Relaxed crystal structures

CuCd2GaSe4 (I-42m), relaxed in r2SCAN+rVV10:
{"group": "I-42m", "cell": {"a": 5.802, "c": 11.782}, "sites": [["Cu", "2a", 0, 0, 0], ["Cd", "4d", 0, 0.5, 0.25], ["Ga", "2b", 0, 0, 0.5], ["Se", "8i", 0.2499, 0.2499, 0.3895]]}

CuGa5Se8 (C2), relaxed in r2SCAN+rVV10:
{"group": "C2", "cell": {"a": 7.77, "b": 10.889, "c": 7.767, "beta": 89.81}, "sites": [["Cu", "2a", 0, 0, 0], ["Ga", "2a", 0, 0.4872, 0], ["Ga", "2b", 0, 0.499, 0.5], ["Ga", "2b", 0, 0.0116, 0.5], ["Ga", "4c", 0.7634, 0.2491, 0.2449], ["Se", "4c", 0.991, 0.6316, 0.2478], ["Se", "4c", 0.4796, 0.6315, 0.754], ["Se", "4c", 0.2553, 0.3671, 0.013], ["Se", "4c", 0.7465, 0.3686, 0.5145]]}

HgCd4Ga2Se8 (P2), relaxed in r2SCAN+rVV10:
{"group": "P2", "cell": {"a": 5.88, "b": 11.464, "c": 6.048, "beta": 89.78}, "sites": [["Ga", "1d", 0.5, 0, 0.5], ["Ga", "1b", 0, 0.2294, 0.5], ["Cd", "1c", 0.5, 0.2246, 0], ["Hg", "1a", 0, 0.5075, 0], ["Cd", "1d", 0.5, 0.4892, 0.5], ["Cd", "1b", 0, 0.7766, 0.5], ["Cd", "1c", 0.5, 0.7715, 0], ["Se", "2e", 0.2307, 0.1071, 0.2655], ["Se", "2e", 0.2298, 0.354, 0.7402], ["Se", "2e", 0.2567, 0.6316, 0.2573], ["Se", "2e", 0.2491, 0.9083, 0.7583]]}
